Relaxed structures: TiN(001) on In2O3(110) (bixbyite structure)

The metal film is strained to fit the substrate, and the learned potential PET-MAD placed it. DFT then relaxed the substrate's upper half and the film's two nearest planes, with the rest of the film rigid.

The substrate's slab alone (64 In and 96 O atoms), relaxed in r2SCAN+rVV10:
160
Lattice="8.7716 0 0 2.9239 16.5399 0 0 0 32.7207" pbc="T T F"
O 6.474 0.1 5.5
O 3.55 8.37 5.5
O 3.742 2.054 5.559
O 9.59 10.324 5.559
O 8.435 2.392 5.707
O 6.102 5.756 5.714
O 5.511 10.662 5.707
O 3.178 14.026 5.714
In 1.669 1.827 5.794
In 7.517 10.097 5.794
In 7.316 4.133 5.922
In 10.224 8.248 5.914
In 4.392 12.403 5.922
In 7.3 16.518 5.914
O 2.006 6.178 6.046
O 8.055 8.102 6.023
O 7.853 14.448 6.046
O 5.131 16.372 6.023
In 4.131 6.4 6.093
In 9.979 14.67 6.093
In 7.132 1.166 7.237
In 4.208 9.436 7.237
O 8.353 5.175 7.426
O 5.429 13.445 7.426
O 1.941 2.932 7.524
O 6.291 3.176 7.482
In 7.106 6.943 7.495
O 7.789 11.202 7.524
O 3.367 11.446 7.482
In 4.182 15.213 7.495
In 4.176 2.817 7.577
In 10.024 11.087 7.577
O 3.883 4.915 7.729
O 5.048 7.526 7.733
O 9.731 13.185 7.729
O 10.895 15.795 7.733
O 5.008 0.78 7.807
In 1.675 5.075 7.827
O 2.084 9.05 7.807
In 7.523 13.345 7.827
O 7.91 8.266 9.02
O 4.986 16.536 9.02
O 8.08 1.842 9.082
O 5.156 10.112 9.082
In 7.514 3.982 9.168
In 4.59 12.252 9.168
O 2.256 6.555 9.336
O 8.103 14.825 9.336
In 1.457 2.078 9.428
O 6.542 5.849 9.417
In 4.402 6.202 9.388
In 7.304 10.348 9.428
O 3.618 14.119 9.417
In 10.25 14.472 9.388
In 4.179 0.147 9.639
In 10.027 8.417 9.639
O 3.604 2.296 9.661
O 0.834 4.162 9.713
O 9.451 10.566 9.661
O 6.682 12.432 9.713
In 7.118 7.364 10.9
In 4.194 15.634 10.9
O 6.711 3.374 11.035
O 3.786 4.893 11.02
O 3.787 11.644 11.035
O 9.634 13.163 11.02
O 4.91 7.481 11.066
O 10.757 15.751 11.066
In 7.508 1.314 11.177
In 1.66 5.449 11.177
In 4.584 9.584 11.177
In 7.508 13.719 11.177
O 5.421 0.905 11.279
O 0.954 1.244 11.336
O 9.199 7.261 11.34
O 2.497 9.175 11.279
O 6.802 9.514 11.336
O 6.275 15.531 11.34
In 4.584 2.961 11.419
In 10.431 11.231 11.419
O 9.461 4.238 12.645
O 6.537 12.508 12.645
In 4.58 6.062 12.721
O 6.801 6.225 12.682
In 10.428 14.332 12.721
O 3.877 14.495 12.682
O 3.357 1.909 12.915
O 9.205 10.179 12.915
In 4.393 0.001 12.972
In 7.31 4.125 12.992
O 2.493 6.359 13.011
In 1.469 8.271 12.972
In 4.386 12.395 12.992
O 8.341 14.629 13.011
O 7.836 2.024 13.232
In 1.277 2.2 13.239
O 4.912 10.294 13.232
In 7.125 10.47 13.239
O 5.159 4.016 13.294
O 2.235 12.286 13.294
In 1.253 5.303 14.493
In 7.101 13.573 14.493
O 5.442 1.015 14.608
O 4.888 7.039 14.588
O 9.19 7.38 14.648
O 2.518 9.285 14.608
O 10.735 15.309 14.588
O 6.266 15.65 14.648
In 7.11 6.954 14.709
In 4.186 15.224 14.709
In 4.195 2.824 14.766
In 10.043 11.094 14.766
O 0.964 0.797 14.923
O 2.084 3.379 14.934
O 7.912 4.886 14.936
O 6.811 9.067 14.923
O 7.932 11.649 14.934
O 4.989 13.156 14.936
In 7.529 0.892 14.988
In 4.605 9.162 14.988
O 5.058 4.145 16.221
O 2.267 6.028 16.187
O 10.906 12.415 16.221
O 8.115 14.298 16.187
In 1.681 8.144 16.315
In 7.529 16.414 16.315
O 8.134 2.448 16.478
O 5.21 10.718 16.478
O 3.623 1.718 16.621
In 1.497 2.081 16.639
In 4.393 6.211 16.571
O 9.471 9.988 16.621
In 7.345 10.351 16.639
In 10.241 14.481 16.571
O 6.525 6.461 16.749
O 3.601 14.731 16.749
O 6.716 0.005 16.906
In 7.13 4.295 16.88
O 3.792 8.274 16.906
In 4.206 12.565 16.88
In 4.173 3.344 18.049
In 10.021 11.614 18.049
In 7.538 1.372 18.214
O 2.065 3.369 18.191
In 1.688 5.436 18.195
O 9.752 7.514 18.23
In 4.614 9.642 18.214
O 7.912 11.639 18.191
In 7.535 13.706 18.195
O 6.829 15.784 18.23
O 0.737 0.693 18.341
In 7.713 7.216 18.275
O 6.585 8.963 18.341
In 4.789 15.486 18.275
O 8.336 5.189 18.39
O 5.412 13.46 18.39
O 6.17 2.869 18.511
O 3.828 5.439 18.485
O 3.246 11.139 18.511
O 9.675 13.708 18.485

The strained film alone (64 N and 64 Ti atoms), relaxed in r2SCAN+rVV10:
128
Lattice="8.7716 0 0 2.9239 16.5399 0 0 0 32.7207" pbc="T T F"
N 2.204 0.994 20.773
N 6.589 0.994 20.773
N 4.214 3.061 20.773
N 8.6 3.061 20.773
N 1.838 5.128 20.773
N 6.224 5.128 20.773
N 3.848 7.196 20.773
N 8.234 7.196 20.773
N 5.859 9.263 20.773
N 10.244 9.263 20.773
N 3.483 11.331 20.773
N 7.869 11.331 20.773
N 5.493 13.398 20.773
N 9.879 13.398 20.773
N 3.117 15.466 20.773
N 7.503 15.466 20.773
Ti 4.397 0.994 20.921
Ti 8.782 0.994 20.921
Ti 2.021 3.061 20.921
Ti 6.407 3.061 20.921
Ti 4.031 5.128 20.921
Ti 8.417 5.128 20.921
Ti 1.656 7.196 20.921
Ti 6.041 7.196 20.921
Ti 3.666 9.263 20.921
Ti 8.052 9.263 20.921
Ti 5.676 11.331 20.921
Ti 10.062 11.331 20.921
Ti 3.3 13.398 20.921
Ti 7.686 13.398 20.921
Ti 5.31 15.466 20.921
Ti 9.696 15.466 20.921
Ti 2.204 0.993 22.924
N 4.397 0.993 22.897
Ti 6.59 0.993 22.924
N 8.783 0.993 22.897
N 2.021 3.061 22.897
Ti 4.214 3.061 22.924
N 6.407 3.061 22.897
Ti 8.6 3.061 22.924
Ti 1.838 5.128 22.924
N 4.031 5.128 22.897
Ti 6.224 5.128 22.924
N 8.417 5.128 22.897
N 1.656 7.196 22.897
Ti 3.849 7.196 22.924
N 6.041 7.196 22.897
Ti 8.234 7.196 22.924
N 3.666 9.263 22.897
Ti 5.859 9.263 22.924
N 8.052 9.263 22.897
Ti 10.244 9.263 22.924
Ti 3.483 11.331 22.924
N 5.676 11.331 22.897
Ti 7.869 11.331 22.924
N 10.062 11.331 22.897
N 3.3 13.398 22.897
Ti 5.493 13.398 22.924
N 7.686 13.398 22.897
Ti 9.879 13.398 22.924
Ti 3.117 15.466 22.924
N 5.31 15.466 22.897
Ti 7.503 15.466 22.924
N 9.696 15.466 22.897
N 2.203 0.994 25.015
Ti 4.396 0.994 25.015
N 6.589 0.994 25.015
Ti 8.782 0.994 25.015
Ti 2.02 3.061 25.015
N 4.213 3.061 25.015
Ti 6.406 3.061 25.015
N 8.599 3.061 25.015
N 1.838 5.128 25.015
Ti 4.03 5.128 25.015
N 6.223 5.128 25.015
Ti 8.416 5.128 25.015
Ti 1.655 7.196 25.015
N 3.848 7.196 25.015
Ti 6.041 7.196 25.015
N 8.234 7.196 25.015
Ti 3.665 9.264 25.015
N 5.858 9.264 25.015
Ti 8.051 9.264 25.015
N 10.244 9.264 25.015
N 3.482 11.331 25.015
Ti 5.675 11.331 25.015
N 7.868 11.331 25.015
Ti 10.061 11.331 25.015
Ti 3.299 13.399 25.015
N 5.492 13.399 25.015
Ti 7.685 13.399 25.015
N 9.878 13.399 25.015
N 3.117 15.466 25.015
Ti 5.31 15.466 25.015
N 7.503 15.466 25.015
Ti 9.695 15.466 25.015
Ti 2.203 0.994 27.128
N 4.396 0.994 27.128
Ti 6.589 0.994 27.128
N 8.782 0.994 27.128
N 2.02 3.061 27.128
Ti 4.213 3.061 27.128
N 6.406 3.061 27.128
Ti 8.599 3.061 27.128
Ti 1.838 5.129 27.128
N 4.03 5.128 27.128
Ti 6.223 5.129 27.128
N 8.416 5.128 27.128
N 1.655 7.196 27.128
Ti 3.848 7.196 27.128
N 6.041 7.196 27.128
Ti 8.233 7.196 27.128
N 3.665 9.264 27.128
Ti 5.858 9.264 27.128
N 8.051 9.264 27.128
Ti 10.244 9.264 27.128
Ti 3.482 11.331 27.128
N 5.675 11.331 27.128
Ti 7.868 11.331 27.128
N 10.061 11.331 27.128
N 3.299 13.399 27.128
Ti 5.492 13.399 27.128
N 7.685 13.399 27.128
Ti 9.878 13.399 27.128
Ti 3.117 15.466 27.128
N 5.31 15.466 27.128
Ti 7.503 15.466 27.128
N 9.695 15.466 27.128
